Relaxed structures from a DFT study of these cases:
- N on O's site with added F near the interface of amorphous Al2O3 on amorphous InGaZnO4
- N on O's site near the interface of amorphous Al2O3 on amorphous InGaZnO4

They can include metastable forms and reference structures, such as a clean host or a free molecule. Learned potentials proposed many of the starting structures, and made any amorphous part.

A periodic cell (Al52FGa20In20NO157Zn20, charge +2, net moment 2 μB), relaxed in HSE06:
271
Lattice="11 0 0 0 11 0 0 0 25.6374" pbc="T T T"
O 7.58 9.412 0.239
O 0.258 9.895 0.203
Ga 8.305 3.721 0.291
In 2.562 3.901 0.456
Zn 6.934 0.189 0.603
Zn 3.527 0.553 0.622
O 5.721 7.145 0.708
Ga 5.655 5.22 1.02
In 10.958 6.103 1.046
In 9.432 9.029 1.021
O 8.995 5.28 1.084
In 3.526 7.443 1.055
O 1.372 7.703 1.087
O 5.82 3.118 1.155
O 3.816 5.344 1.245
O 3.374 9.798 1.484
O 3.042 2.182 1.624
O 9.092 2.623 1.561
Zn 10.999 2.866 1.62
O 0.403 0.935 1.697
Zn 1.507 9.665 1.747
O 0.933 4.474 2.15
O 5.877 0.176 2.348
O 9.805 7.472 2.458
O 8.857 10.474 2.488
Ga 5.835 2.018 2.554
O 6.383 5.343 2.779
Zn 8.617 5.717 2.964
O 4.271 7.697 3.017
Ga 10.43 0.208 3.057
In 4.295 9.85 3.341
Ga 2.828 1.967 3.414
Zn 8.847 2.749 3.447
O 0.545 9.707 3.461
O 1.386 6.77 3.695
O 7.176 1.965 3.825
In 6.121 7.167 3.843
Ga 10.986 7.919 3.8
O 4.615 2.54 3.868
Ga 1.508 4.913 3.867
Zn 5.071 4.524 3.996
O 2.926 0.286 4.075
In 7.392 10.836 4.096
O 9.443 4.383 4.24
O 10.2 1.429 4.399
O 1.687 3.008 4.37
O 6.047 9.226 4.407
O 3.319 5.084 4.566
Zn 3.146 7.073 4.556
O 7.96 6.693 4.692
Zn 1.722 10.063 5.051
O 3.223 8.89 5.231
O 8.807 10.106 5.443
Ga 5.629 2.211 5.498
Zn 10.949 3.201 5.483
O 6.192 3.997 5.576
O 10.676 8.085 5.57
O 5.152 6.734 5.75
O 0.904 4.978 5.761
O 6.421 0.646 5.903
In 8.334 4.729 5.95
In 8.668 8.112 6.132
In 9.816 0.665 6.347
In 2.702 3.945 6.281
In 5.011 8.713 6.305
O 3.975 2.19 6.526
Zn 0.247 6.542 6.628
O 9.437 2.823 6.714
O 0.864 10.701 6.737
Zn 2.353 1.02 7.082
Zn 5.686 5.342 7.085
O 1.223 2.634 7.156
O 9.338 6.29 7.178
O 6.964 8.656 7.255
O 4.621 10.246 7.592
O 1.492 7.611 7.682
O 7.431 4.471 7.837
In 6.68 10.853 7.827
O 4.008 4.37 7.931
O 8.639 0.638 8.036
Ga 0.806 9.283 7.994
Ga 4.344 2.483 8.428
In 8.099 2.636 8.514
O 6.056 1.808 8.657
O 10.162 9.113 8.804
O 3.093 1.128 8.898
In 0.28 2.992 8.949
Zn 8.73 5.53 8.906
O 5.799 6.183 8.914
Ga 3.835 10.127 9.22
In 6.711 8.032 9.262
Zn 1.978 7.181 9.434
O 2.023 9.694 9.416
O 9.527 3.848 9.623
Ga 4.47 5.16 9.627
O 7.255 9.975 9.71
O 10.83 1.112 9.751
O 4.688 8.548 9.76
In 9.134 10.866 10.01
Zn 1.572 0.472 10.132
O 1.712 3.915 10.078
O 8.39 7.002 10.186
O 4.519 3.345 10.268
Ga 10.011 7.973 10.282
O 3.299 6.302 10.438
O 0.369 6.779 10.501
F 4.678 0.036 10.621
O 7.971 1.713 10.577
Zn 6.015 1.776 10.725
Ga 2.915 3.011 11.235
Ga 4.514 7.592 11.304
O 9.809 9.404 11.46
O 2.144 1.411 11.707
In 1.087 5.225 11.714
In 9.177 2.864 11.774
O 5.578 6.212 11.912
Zn 7.571 6.343 11.991
N 2.486 8.152 12.136
O 10.998 3.544 12.382
O 5.173 1.611 12.479
O 2.865 4.29 12.528
O 8.234 4.624 12.455
O 5.032 8.811 12.616
Zn 5.089 10.719 12.666
O 2.562 7.08 12.75
O 10.029 1.129 12.899
Ga 0.849 1.448 13.029
Zn 4.462 5.083 13.092
O 7.951 7.963 13.147
Ga 9.487 9.041 13.229
Ga 1.726 9.249 13.539
O 0.383 5.639 13.7
O 0.199 8.273 13.664
Ga 5.915 2.315 13.949
O 7.739 2.356 13.898
Ga 6.378 8.564 13.892
O 1.524 10.942 14.003
O 5.897 4.183 14.119
Al 7.887 4.207 14.121
Al 0.065 4.002 14.212
O 6.326 10.381 14.233
O 1.048 2.56 14.422
Al 0.42 6.934 14.828
O 9.424 10.015 14.752
In 9.254 1.134 14.893
O 9.454 3.813 14.954
O 2.98 9.124 14.96
O 7.547 5.696 15.099
O 4.039 5.816 15.159
O 5.626 7.632 15.351
Al 5.785 5.541 15.532
O 5.336 1.598 15.555
Al 3.639 7.553 15.573
O 1.939 6.825 15.666
Al 6.202 0.053 15.842
Al 2.026 10.496 15.771
O 3.085 3.481 15.901
O 10.119 7.275 15.917
O 0.686 4.338 16.091
Al 2.43 5.107 16.062
Al 1.431 2.579 16.157
Al 9.787 9.059 16.242
Al 8.502 6.603 16.331
O 7.831 0.429 16.355
O 2.322 1.076 16.373
O 8.095 8.394 16.426
O 0.5 9.72 16.371
O 10.532 1.928 16.551
Al 4.547 2.855 16.578
Al 9.76 3.596 16.768
O 5.686 4.223 16.796
O 5.462 9.794 16.835
Al 6.449 8.238 16.992
O 8.007 2.901 17.339
O 8.934 5.161 17.298
O 6.793 6.431 17.411
O 3.899 7.707 17.384
O 2.728 10.163 17.626
Al 7.224 4.457 17.666
O 2.487 5.286 17.842
Al 7.866 1.255 17.901
Al 4.187 9.353 17.954
O 4.261 2.037 18.069
O 1.54 2.637 18.093
Al 0.972 9.622 18.08
Al 2.621 1.119 18.217
Al 2.677 6.903 18.434
O 10.331 3.554 18.547
O 10.138 9.155 18.474
O 1.341 8.005 18.601
O 6.436 0.564 18.691
Al 10.882 1.828 18.66
Al 1.14 4.356 18.662
O 0.891 0.238 18.82
O 9.313 0.877 18.821
O 6.628 8.512 18.771
O 0.113 5.796 18.922
Al 9.441 5.091 19.227
Al 7.185 6.822 19.221
O 8.928 6.899 19.344
Al 10.669 7.479 19.291
O 7.428 4.8 19.391
Al 5.094 1.536 19.561
O 4.504 9.375 19.702
Al 9.456 10.335 19.652
O 3.313 0.87 19.931
Al 6.346 9.994 19.855
O 3.445 6.754 19.997
O 0.458 1.923 20.444
O 1.883 4.267 20.35
O 5.931 6.415 20.417
O 5.986 2.819 20.498
O 7.98 10.174 20.511
Al 0.968 0.208 20.721
Al 6.147 4.64 20.828
Al 4.836 7.782 20.789
O 5.555 0.371 20.931
O 9.747 4.738 20.942
O 2.041 9.752 20.856
O 0.085 7.499 21.013
Al 3.717 10.46 21.004
Al 2.943 5.481 21.105
O 10.442 10.362 21.06
Al 1.301 3.01 21.469
O 6.184 8.816 21.484
O 4.369 4.579 21.67
Al 6.608 1.67 21.844
Al 0.037 5.793 21.806
Al 1.644 8.176 21.786
O 3.604 8.259 22.035
Al 7.595 9.623 22.15
O 8.269 2.34 22.244
O 1.798 6.294 22.166
O 7.184 4.846 22.328
Al 8.874 4.2 22.394
O 0.984 0.476 22.521
O 2.684 2.459 22.495
O 0.411 3.971 22.61
O 3.846 10.927 22.783
Al 4.145 3.35 22.923
Al 10.603 10.236 22.859
O 6.998 0.099 23.023
O 9.058 9.065 22.977
O 5.606 2.379 23.139
O 9.773 5.925 23.088
Al 2.447 0.861 23.301
O 0.764 8.87 23.265
O 5.032 6.441 23.65
Al 6.576 5.738 23.731
Al 9.263 7.45 23.741
Al 4.145 7.905 23.653
Al 5.349 10.804 23.726
Al 8.701 1.71 23.856
O 9.989 0.518 24.162
O 9.307 3.529 24.197
O 7.578 7.14 24.2
Al 0.093 3.904 24.302
O 5.368 9.107 24.262
O 4.058 3.432 24.684
O 2.818 8.023 24.756
O 2.117 0.525 24.946
Al 5.712 2.591 25.015
Al 1.04 8.389 24.985
O 6.685 4.569 25.109
O 5.204 0.769 25.22
O 7.505 1.921 25.162
O 1.017 5.104 25.163
O 10.271 7.642 25.184
Al 6.543 8.173 25.215
O 0.572 2.558 25.321
Al 0.414 0.729 25.474

A periodic cell (Al52FGa20In20NO157Zn20, charge +2), relaxed in HSE06:
271
Lattice="11 0 0 0 11 0 0 0 25.6374" pbc="T T T"
O 7.579 9.422 0.243
O 0.254 9.908 0.215
Ga 8.301 3.72 0.297
In 2.565 3.915 0.455
Zn 6.933 0.198 0.611
Zn 3.526 0.559 0.616
O 5.714 7.164 0.707
Ga 5.662 5.244 1.011
In 10.956 6.116 1.048
In 9.428 9.047 1.029
O 8.995 5.281 1.087
In 3.525 7.454 1.061
O 1.371 7.716 1.099
O 5.833 3.135 1.157
O 3.822 5.351 1.262
O 3.369 9.812 1.492
O 3.049 2.192 1.613
O 9.086 2.633 1.583
Zn 10.996 2.881 1.631
O 0.398 0.948 1.718
Zn 1.501 9.683 1.76
O 0.921 4.496 2.158
O 5.88 0.191 2.357
O 9.792 7.483 2.46
O 8.847 10.497 2.498
Ga 5.827 2.031 2.552
O 6.388 5.38 2.775
Zn 8.598 5.727 2.952
O 4.258 7.71 3.026
Ga 10.415 0.232 3.082
In 4.295 9.866 3.345
Ga 2.826 1.979 3.401
Zn 8.839 2.758 3.466
O 0.532 9.724 3.471
O 1.361 6.775 3.724
O 7.155 1.992 3.845
Ga 10.967 7.936 3.804
O 4.607 2.566 3.858
Zn 5.038 4.548 3.946
Ga 1.496 4.916 3.884
In 6.1 7.192 3.865
O 2.932 0.305 4.077
In 7.389 10.859 4.12
O 1.681 3.019 4.338
O 9.408 4.387 4.286
O 10.172 1.445 4.439
O 6.036 9.251 4.43
O 3.309 5.106 4.582
Zn 3.122 7.094 4.565
O 7.951 6.739 4.697
Zn 1.72 10.092 5.046
O 3.212 8.91 5.231
O 8.829 10.128 5.433
Ga 5.656 2.255 5.477
Zn 0 3.148 5.499
O 6.172 4.062 5.531
O 10.645 8.085 5.571
O 0.896 4.949 5.782
O 5.141 6.77 5.772
O 6.419 0.68 5.918
In 8.259 4.863 5.906
In 8.652 8.169 6.161
In 2.747 3.967 6.311
In 4.975 8.74 6.335
In 9.873 0.619 6.413
O 4.049 2.222 6.547
Zn 0.189 6.513 6.588
O 0.887 10.692 6.742
O 9.713 2.729 6.947
Zn 2.478 0.969 7.122
O 1.386 2.59 7.137
Zn 5.641 5.344 7.086
O 9.278 6.327 7.188
O 6.939 8.721 7.267
O 1.456 7.576 7.62
O 4.529 10.291 7.605
O 7.451 4.389 7.764
In 6.601 10.882 7.847
O 8.568 0.59 8.023
O 4.05 4.409 7.983
Ga 0.779 9.249 7.971
Ga 4.362 2.536 8.448
In 8.127 2.602 8.518
O 6.051 1.814 8.726
O 10.103 9.079 8.738
In 0.197 2.972 8.787
Zn 8.653 5.513 8.897
O 5.921 6.173 8.885
O 3.175 1.133 8.98
Zn 1.97 7.006 9.293
In 6.737 8.064 9.265
Ga 3.759 10.112 9.266
O 1.941 9.703 9.372
O 10.787 1.094 9.649
O 9.499 3.875 9.643
O 4.693 8.532 9.655
Ga 4.637 5.202 9.767
O 7.158 10.028 9.778
O 1.608 3.916 9.978
In 9.096 10.863 10
Zn 1.523 0.476 10.117
O 8.397 7.009 10.179
Ga 10.021 7.973 10.244
O 4.529 3.359 10.303
O 3.27 6.274 10.378
O 0.416 6.839 10.512
O 8.001 1.722 10.576
Zn 6.064 1.894 10.736
Ga 2.824 3.031 11.113
F 3.9 10.61 11.065
Ga 4.479 7.598 11.208
O 9.81 9.403 11.421
O 2.034 1.478 11.66
In 9.205 2.902 11.731
In 1.052 5.219 11.655
O 5.516 6.072 11.651
Zn 7.538 6.329 11.942
O 5.276 1.506 12.415
O 10.959 3.62 12.398
O 2.815 4.28 12.438
O 8.169 4.606 12.43
N 2.909 8.003 12.398
O 5.267 8.685 12.535
Zn 5.225 10.611 12.595
O 10.024 1.161 12.893
Ga 0.846 1.442 13.048
Zn 4.42 5.042 13.006
O 2.81 7.017 13.092
O 8.035 7.886 13.159
Ga 9.561 9.003 13.196
Ga 1.855 9.273 13.451
O 0.311 8.294 13.591
O 0.523 5.664 13.707
Ga 5.902 2.289 13.914
O 7.723 2.367 13.947
Ga 6.486 8.515 13.941
O 1.534 10.933 13.984
O 5.827 4.17 14.066
Al 7.887 4.197 14.11
Al 0.088 4.042 14.208
O 6.349 10.331 14.243
O 1.053 2.585 14.41
O 9.429 9.999 14.702
Al 0.491 6.984 14.808
In 9.247 1.127 14.88
O 9.469 3.873 14.932
O 3 9.129 14.981
O 7.505 5.667 15.089
O 4 5.814 15.178
O 5.627 7.601 15.353
O 5.317 1.574 15.521
Al 5.74 5.506 15.496
Al 3.625 7.551 15.611
Al 6.199 0.037 15.837
O 1.923 6.851 15.789
O 10.102 7.284 15.809
Al 2.006 10.48 15.756
O 3.074 3.477 15.906
O 0.681 4.337 16.109
Al 2.42 5.107 16.09
Al 1.42 2.575 16.151
Al 9.773 9.052 16.193
O 7.833 0.418 16.347
Al 8.501 6.59 16.284
O 2.295 1.063 16.364
O 8.083 8.381 16.394
O 0.478 9.71 16.367
O 10.519 1.935 16.521
Al 4.541 2.838 16.558
Al 9.772 3.614 16.749
O 5.684 4.207 16.772
O 5.464 9.783 16.838
Al 6.441 8.216 17.002
O 8.01 2.912 17.319
O 8.945 5.177 17.283
O 6.804 6.423 17.425
O 3.92 7.703 17.41
Al 7.224 4.472 17.648
O 2.716 10.158 17.627
Al 7.87 1.265 17.886
O 2.502 5.267 17.871
O 4.259 2.014 18.047
Al 4.182 9.359 17.957
O 1.531 2.627 18.092
Al 0.955 9.616 18.079
Al 2.611 1.106 18.207
Al 2.672 6.899 18.436
O 10.327 3.554 18.541
O 10.136 9.146 18.492
O 1.341 8.007 18.615
O 6.443 0.571 18.685
Al 10.879 1.831 18.667
Al 1.139 4.35 18.67
O 0.882 0.234 18.822
O 9.312 0.88 18.813
O 6.646 8.514 18.773
O 0.115 5.795 18.926
Al 9.441 5.089 19.228
Al 7.195 6.821 19.223
Al 10.67 7.478 19.305
O 7.434 4.792 19.383
O 8.933 6.892 19.366
Al 5.093 1.536 19.55
O 4.51 9.378 19.702
Al 9.455 10.338 19.653
O 3.311 0.871 19.925
Al 6.351 9.997 19.85
O 3.441 6.759 20.004
O 0.455 1.924 20.447
O 1.877 4.265 20.361
O 5.933 6.415 20.413
O 5.979 2.821 20.494
O 7.98 10.187 20.515
Al 0.968 0.208 20.721
Al 6.15 4.641 20.821
Al 4.837 7.783 20.788
O 5.555 0.374 20.927
O 9.752 4.735 20.945
O 2.045 9.758 20.866
O 0.088 7.5 21.027
Al 3.72 10.466 21.003
Al 2.942 5.482 21.108
O 10.44 10.367 21.064
Al 1.297 3.008 21.477
O 6.187 8.816 21.485
O 4.371 4.584 21.673
Al 6.605 1.674 21.839
Al 0.041 5.792 21.812
Al 1.649 8.178 21.792
O 3.606 8.262 22.039
Al 7.596 9.629 22.15
O 8.267 2.345 22.245
O 1.802 6.293 22.175
O 7.185 4.85 22.325
Al 8.874 4.202 22.395
O 0.981 0.485 22.522
O 2.685 2.462 22.502
O 0.408 3.969 22.62
O 3.847 10.934 22.785
Al 4.146 3.355 22.923
Al 10.603 10.243 22.861
O 7 0.106 23.024
O 9.058 9.072 22.981
O 5.607 2.381 23.14
O 9.775 5.927 23.095
Al 2.444 0.863 23.302
O 0.766 8.879 23.273
Al 6.579 5.747 23.725
O 5.035 6.451 23.659
Al 9.267 7.456 23.744
Al 4.145 7.914 23.657
Al 5.351 10.816 23.727
Al 8.697 1.713 23.855
O 9.987 0.525 24.169
O 9.303 3.532 24.203
O 7.581 7.147 24.202
Al 0.088 3.91 24.31
O 5.367 9.118 24.263
O 4.062 3.445 24.685
O 2.818 8.031 24.763
O 2.109 0.533 24.949
Al 5.713 2.602 25.016
Al 1.04 8.402 24.993
O 6.687 4.581 25.107
O 5.205 0.779 25.224
O 7.506 1.928 25.168
O 1.018 5.112 25.168
O 10.271 7.654 25.191
Al 6.543 8.183 25.211
O 0.563 2.568 25.336
Al 0.409 0.74 25.485

A periodic cell (Al52FGa20In20NO157Zn20, charge +1, net moment 1 μB), relaxed in HSE06:
271
Lattice="11 0 0 0 11 0 0 0 25.6374" pbc="T T T"
O 7.561 9.412 0.232
O 0.249 9.895 0.194
Ga 8.296 3.727 0.288
In 2.551 3.912 0.447
Zn 6.917 0.188 0.613
Zn 3.516 0.565 0.633
O 5.706 7.152 0.706
Ga 5.643 5.229 1.019
In 9.416 9.037 1.01
O 8.97 5.295 1.077
In 10.94 6.108 1.058
In 3.519 7.454 1.055
O 1.362 7.704 1.087
O 5.801 3.127 1.154
O 3.803 5.351 1.244
O 3.36 9.805 1.489
O 3.019 2.199 1.626
O 9.089 2.639 1.56
Zn 10.999 2.872 1.621
O 0.384 0.936 1.687
Zn 1.491 9.669 1.747
O 0.918 4.489 2.161
O 5.855 0.193 2.353
O 9.785 7.485 2.454
O 8.83 10.485 2.471
Ga 5.826 2.037 2.562
O 6.357 5.368 2.784
Ga 10.403 0.215 3.045
Zn 8.574 5.742 2.957
O 4.243 7.705 3.026
Ga 2.809 1.995 3.42
In 4.269 9.861 3.356
Zn 8.853 2.77 3.453
O 0.523 9.718 3.458
O 1.35 6.783 3.722
O 7.176 1.984 3.815
Ga 10.95 7.938 3.809
O 4.598 2.56 3.87
Ga 1.486 4.923 3.889
In 6.08 7.19 3.881
Zn 5.034 4.547 3.991
O 2.903 0.308 4.058
In 7.358 10.861 4.1
O 9.407 4.424 4.229
O 10.191 1.438 4.383
O 1.665 3.028 4.375
O 6.01 9.255 4.436
O 3.293 5.108 4.591
Zn 3.113 7.1 4.579
O 7.924 6.732 4.699
Zn 1.702 10.108 5.052
O 3.2 8.925 5.236
O 8.779 10.126 5.423
Ga 5.583 2.251 5.522
Zn 10.963 3.196 5.517
O 6.153 4.036 5.569
O 10.619 8.112 5.571
O 0.884 4.987 5.786
O 5.108 6.777 5.78
O 6.385 0.688 5.905
In 8.286 4.756 5.931
In 8.616 8.151 6.162
In 9.799 0.67 6.335
In 2.703 4.004 6.353
In 4.965 8.747 6.362
O 3.957 2.231 6.558
Zn 0.185 6.554 6.608
O 9.414 2.818 6.67
O 0.842 10.741 6.725
Zn 5.626 5.364 7.125
Zn 2.368 1.035 7.161
O 1.228 2.65 7.178
O 9.283 6.315 7.161
O 6.929 8.733 7.3
O 1.448 7.637 7.623
O 4.545 10.313 7.618
O 7.407 4.459 7.818
In 6.616 10.912 7.839
O 8.607 0.634 8.019
O 4.016 4.423 7.994
Ga 0.743 9.301 7.966
Ga 4.34 2.576 8.472
In 8.138 2.652 8.479
O 6.049 1.857 8.682
O 10.079 9.119 8.744
Zn 8.655 5.568 8.886
O 5.855 6.239 8.888
O 3.14 1.172 8.976
In 0.297 3.016 8.98
Zn 2.004 7.122 9.313
In 6.673 8.117 9.337
Ga 3.746 10.128 9.258
O 1.919 9.741 9.364
O 9.536 3.905 9.573
O 4.592 8.512 9.641
O 10.815 1.124 9.72
O 7.142 10.097 9.773
Ga 4.657 5.26 9.882
In 9.104 10.895 10.003
O 1.736 3.941 10.057
Zn 1.556 0.489 10.179
O 8.379 7.046 10.168
Ga 10.014 7.993 10.243
O 4.566 3.382 10.321
O 3.205 6.283 10.439
O 8.035 1.78 10.544
O 0.404 6.853 10.476
Zn 6.105 1.987 10.706
F 3.932 10.626 11.052
Ga 2.908 3.054 11.233
Ga 4.455 7.646 11.27
O 9.811 9.423 11.422
O 5.507 6.055 11.597
O 2.08 1.498 11.708
In 9.24 2.935 11.733
In 1.204 5.334 11.684
Zn 7.54 6.338 11.928
O 5.744 8.69 12.205
O 10.99 3.722 12.33
O 5.345 1.49 12.367
O 8.139 4.593 12.41
Zn 5.468 10.582 12.407
O 2.9 4.326 12.525
N 3.126 8.026 12.588
O 10.043 1.21 12.887
Ga 0.874 1.396 13.078
Zn 4.449 5.197 13.144
O 8.174 7.79 13.223
Ga 9.637 8.967 13.195
O 3.507 7.169 13.523
Ga 1.962 9.21 13.477
O 0.367 8.278 13.609
O 0.62 5.669 13.724
Ga 5.894 2.302 13.885
Ga 6.577 8.485 13.866
O 7.724 2.359 13.958
O 1.496 10.872 13.971
Al 0.102 4.052 14.144
O 5.846 4.167 14.088
Al 7.865 4.193 14.101
O 6.363 10.292 14.192
O 1.063 2.602 14.387
O 9.434 9.99 14.68
Al 0.52 6.974 14.829
In 9.239 1.121 14.868
O 9.49 3.896 14.892
O 7.522 5.653 15.094
O 2.982 9.171 15.089
O 5.664 7.622 15.278
O 4.074 5.74 15.432
O 5.301 1.542 15.473
Al 3.639 7.519 15.476
Al 5.802 5.526 15.671
Al 6.189 0.011 15.771
O 1.946 6.816 15.796
O 10.12 7.271 15.814
Al 1.951 10.472 15.757
O 3.06 3.433 15.928
Al 1.406 2.563 16.144
Al 2.463 5.084 16.132
O 0.673 4.316 16.156
Al 9.762 9.04 16.166
O 7.819 0.379 16.319
Al 8.523 6.569 16.262
O 2.256 1.043 16.362
O 8.093 8.348 16.415
O 0.438 9.713 16.401
O 10.524 1.92 16.486
Al 4.541 2.786 16.542
Al 9.819 3.616 16.714
O 5.733 4.094 16.812
O 5.469 9.793 16.818
Al 6.414 8.211 16.953
O 8.067 2.854 17.3
O 8.93 5.153 17.278
O 6.721 6.381 17.362
O 3.938 7.711 17.359
Al 7.259 4.37 17.657
O 2.694 10.171 17.679
Al 7.875 1.214 17.86
O 2.504 5.248 17.905
Al 4.169 9.356 17.91
O 4.251 1.946 18.027
O 1.519 2.6 18.108
Al 0.945 9.6 18.105
Al 2.594 1.076 18.207
Al 2.697 6.906 18.381
O 10.319 3.536 18.537
O 10.14 9.12 18.542
O 1.337 7.978 18.601
O 6.452 0.554 18.689
Al 10.87 1.819 18.683
Al 1.127 4.336 18.655
O 6.629 8.482 18.74
O 0.854 0.221 18.848
O 9.31 0.851 18.806
O 0.096 5.775 18.928
Al 9.433 5.069 19.22
Al 7.166 6.79 19.175
O 8.906 6.865 19.333
Al 10.657 7.458 19.294
O 7.425 4.762 19.372
Al 5.083 1.51 19.539
O 4.505 9.374 19.675
Al 9.454 10.322 19.665
Al 6.344 9.973 19.822
O 3.291 0.872 19.945
O 3.439 6.759 19.975
O 1.863 4.254 20.355
O 5.922 6.393 20.387
O 0.43 1.915 20.47
O 5.96 2.805 20.487
O 7.968 10.158 20.506
Al 0.955 0.201 20.734
Al 6.132 4.626 20.808
Al 4.827 7.773 20.753
O 5.547 0.354 20.919
O 9.734 4.718 20.942
O 2.027 9.743 20.861
O 0.062 7.485 21.021
Al 3.71 10.448 20.988
Al 2.932 5.48 21.072
O 10.421 10.372 21.087
Al 1.292 3.004 21.474
O 6.175 8.792 21.47
O 4.355 4.578 21.659
Al 6.586 1.657 21.83
Al 0.029 5.777 21.799
Al 1.632 8.164 21.774
O 3.6 8.25 22.019
Al 7.577 9.611 22.138
O 8.247 2.332 22.241
O 1.795 6.287 22.151
O 7.165 4.838 22.318
Al 8.853 4.189 22.387
O 0.978 0.462 22.539
O 2.674 2.453 22.501
O 0.408 3.971 22.616
O 3.84 10.918 22.778
Al 4.133 3.351 22.913
Al 10.59 10.228 22.869
O 6.985 0.091 23.018
O 9.039 9.059 22.983
O 5.592 2.372 23.133
O 9.764 5.913 23.088
Al 2.445 0.853 23.301
O 0.749 8.855 23.264
Al 4.133 7.901 23.638
Al 6.563 5.732 23.721
O 5.019 6.435 23.659
Al 9.254 7.441 23.737
Al 5.338 10.801 23.724
Al 8.678 1.701 23.852
O 9.971 0.517 24.168
O 9.29 3.523 24.192
O 7.568 7.13 24.196
Al 0.074 3.911 24.301
O 5.356 9.102 24.253
O 4.049 3.439 24.677
O 2.811 8.022 24.752
O 2.112 0.533 24.951
Al 5.699 2.593 25.012
Al 1.03 8.383 24.983
O 6.672 4.568 25.105
O 5.189 0.769 25.22
O 7.489 1.92 25.166
O 0.996 5.11 25.17
O 10.257 7.64 25.185
Al 6.53 8.168 25.204
O 0.56 2.565 25.318
Al 0.405 0.734 25.468
